Relaxed crystal structures

Mg5Se3S2 (I4/mmm), relaxed in r2SCAN+rVV10:
{"group": "I4/mmm", "cell": {"a": 3.685, "c": 34.375}, "sites": [["Mg", "2a", 0, 0, 0], ["Mg", "4e", 0, 0, 0.1339], ["Mg", "4e", 0, 0, 0.2962], ["Se", "2b", 0, 0, 0.5], ["Se", "4e", 0, 0, 0.2107], ["S", "4e", 0, 0, 0.3721]]}

Mg5Se3S2 (R-3m), relaxed in r2SCAN+rVV10:
{"group": "R-3m", "cell": {"a": 3.782, "c": 46.333}, "sites": [["Mg", "3b", 0, 0, 0.5], ["Mg", "6c", 0, 0, 0.299], ["Mg", "6c", 0, 0, 0.098], ["Se", "3a", 0, 0, 0], ["Se", "6c", 0, 0, 0.201], ["S", "6c", 0, 0, 0.3995]]}

Mg5Se3S2 (Cmc21), relaxed in r2SCAN+rVV10:
{"group": "Cmc2_1", "cell": {"a": 4.132, "b": 35.776, "c": 6.647}, "sites": [["Mg", "4a", 0, 0.0638, -0.0019], ["Mg", "4a", 0, 0.2692, 0], ["Mg", "4a", 0, 0.4686, 0.0174], ["Mg", "4a", 0, 0.6662, 0.0188], ["Mg", "4a", 0, 0.8657, -0.0014], ["Se", "4a", 0, 0.0657, 0.3859], ["Se", "4a", 0, 0.2667, 0.3853], ["S", "4a", 0, 0.4675, 0.3869], ["S", "4a", 0, 0.6658, 0.3873], ["Se", "4a", 0, 0.8677, 0.3858]]}

Mg5Se3S2 (R-3m), relaxed in r2SCAN:
{"group": "R-3m", "cell": {"a": 3.794, "c": 46.477}, "sites": [["Mg", "3b", 0, 0, 0.5], ["Mg", "6c", 0, 0, 0.299], ["Mg", "6c", 0, 0, 0.098], ["Se", "3a", 0, 0, 0], ["Se", "6c", 0, 0, 0.201], ["S", "6c", 0, 0, 0.3995]]}

Mg5Se3S2 (Cmc21), relaxed in r2SCAN:
{"group": "Cmc2_1", "cell": {"a": 4.144, "b": 35.885, "c": 6.668}, "sites": [["Mg", "4a", 0, 0.0639, -0.0019], ["Mg", "4a", 0, 0.2691, -0.0007], ["Mg", "4a", 0, 0.4685, 0.0171], ["Mg", "4a", 0, 0.6662, 0.018], ["Mg", "4a", 0, 0.8656, -0.0017], ["Se", "4a", 0, 0.0657, 0.3857], ["Se", "4a", 0, 0.2667, 0.3844], ["S", "4a", 0, 0.4675, 0.3867], ["S", "4a", 0, 0.6658, 0.3864], ["Se", "4a", 0, 0.8676, 0.3854]]}

Mg5Se3S2 (P63/mmc), relaxed in r2SCAN+rVV10:
{"group": "P6_3/mmc", "cell": {"a": 3.754, "c": 31.497}, "sites": [["Mg", "2a", 0, 0, 0], ["Mg", "4e", 0, 0, 0.1022], ["Mg", "4e", 0, 0, 0.1989], ["Se", "2c", "1/3", "2/3", 0.25], ["Se", "4f", "1/3", "2/3", 0.0512], ["S", "4f", "2/3", "1/3", 0.1506]]}

Mg5Se3S2 (C2/m), relaxed in r2SCAN+rVV10:
{"group": "C2/m", "cell": {"a": 12.556, "b": 3.781, "c": 9.268, "beta": 119.48}, "sites": [["Mg", "2c", 0, 0, 0.5], ["Mg", "4i", 0.2043, 0, 0.2952], ["Mg", "4i", 0.3931, 0, 0.0981], ["Se", "2a", 0, 0, 0], ["Se", "4i", 0.6, 0, 0.3999], ["S", "4i", 0.7994, 0, 0.197]]}

Mg5Se3S2 (C2/m), relaxed in r2SCAN+rVV10:
{"group": "C2/m", "cell": {"a": 11.97, "b": 5.357, "c": 8.458, "beta": 135.04}, "sites": [["Mg", "2b", 0, 0.5, 0], ["Mg", "4i", 0.2033, 0.5, 0.8118], ["Mg", "4i", 0.4045, 0.5, 0.5924], ["Se", "2a", 0, 0, 0], ["Se", "4i", 0.3996, 0, 0.5977], ["S", "4i", 0.2005, 0, 0.8017]]}

Mg5Se3S2 (P-1), relaxed in r2SCAN+rVV10:
{"group": "P-1", "cell": {"a": 7.568, "b": 7.568, "c": 16.044, "alpha": 76.35, "beta": 90.01, "gamma": 120}, "sites": [["Mg", "2i", 0.5464, 0.0897, 0.099], ["Mg", "2i", 0.1564, 0.3065, 0.2998], ["Mg", "2i", 0.7383, 0.4953, 0.501], ["Mg", "2i", 0.3557, 0.706, 0.6968], ["Mg", "2i", 0.9529, 0.9026, 0.9034], ["Mg", "2i", 0.0582, 0.6065, 0.1014], ["Mg", "2i", 0.6406, 0.7958, 0.3021], ["Mg", "2i", 0.2599, 0.0077, 0.4978], ["Mg", "2i", 0.8417, 0.1993, 0.6989], ["Mg", "2i", 0.4499, 0.3904, 0.9], ["Se", "2i", 0.3507, 0.1994, 0.2005], ["Se", "2i", 0.9501, 0.3999, 0.4005], ["Se", "2i", 0.1517, 0.8017, 0.7999], ["Se", "2i", 0.2506, 0.5011, 0.0003], ["Se", "2i", 0.8498, 0.701, 0.1998], ["Se", "2i", 0.0513, 0.1011, 0.5992], ["S", "2i", 0.7481, 0.0006, -0.001], ["S", "2i", 0.5491, 0.5985, 0.6], ["S", "2i", 0.4501, 0.8981, 0.402], ["S", "2i", 0.6481, 0.2985, 0.7988]]}

Mg5Se3S2 (C2), relaxed in r2SCAN+rVV10:
{"group": "C2", "cell": {"a": 13.009, "b": 5.815, "c": 9.188, "beta": 135.03}, "sites": [["Mg", "2b", 0, 0.75, 0.5], ["Mg", "4c", 0.1094, 0.2306, 0.9073], ["Mg", "4c", 0.2966, 0.2202, 0.7023], ["Se", "2a", 0, -0.0192, 0], ["Se", "4c", 0.4029, -0.0195, 0.6011], ["S", "4c", 0.1992, -0.0194, 0.8016]]}

Mg5Se3S2 (Immm), relaxed in r2SCAN+rVV10:
{"group": "Immm", "cell": {"a": 3.778, "b": 5.356, "c": 18.924}, "sites": [["Mg", "2a", 0, 0, 0], ["Mg", "4i", 0, 0, 0.2051], ["Mg", "4i", 0, 0, 0.3959], ["Se", "2d", 0.5, 0, 0.5], ["Se", "4j", 0.5, 0, 0.1029], ["S", "4j", 0.5, 0, 0.2988]]}
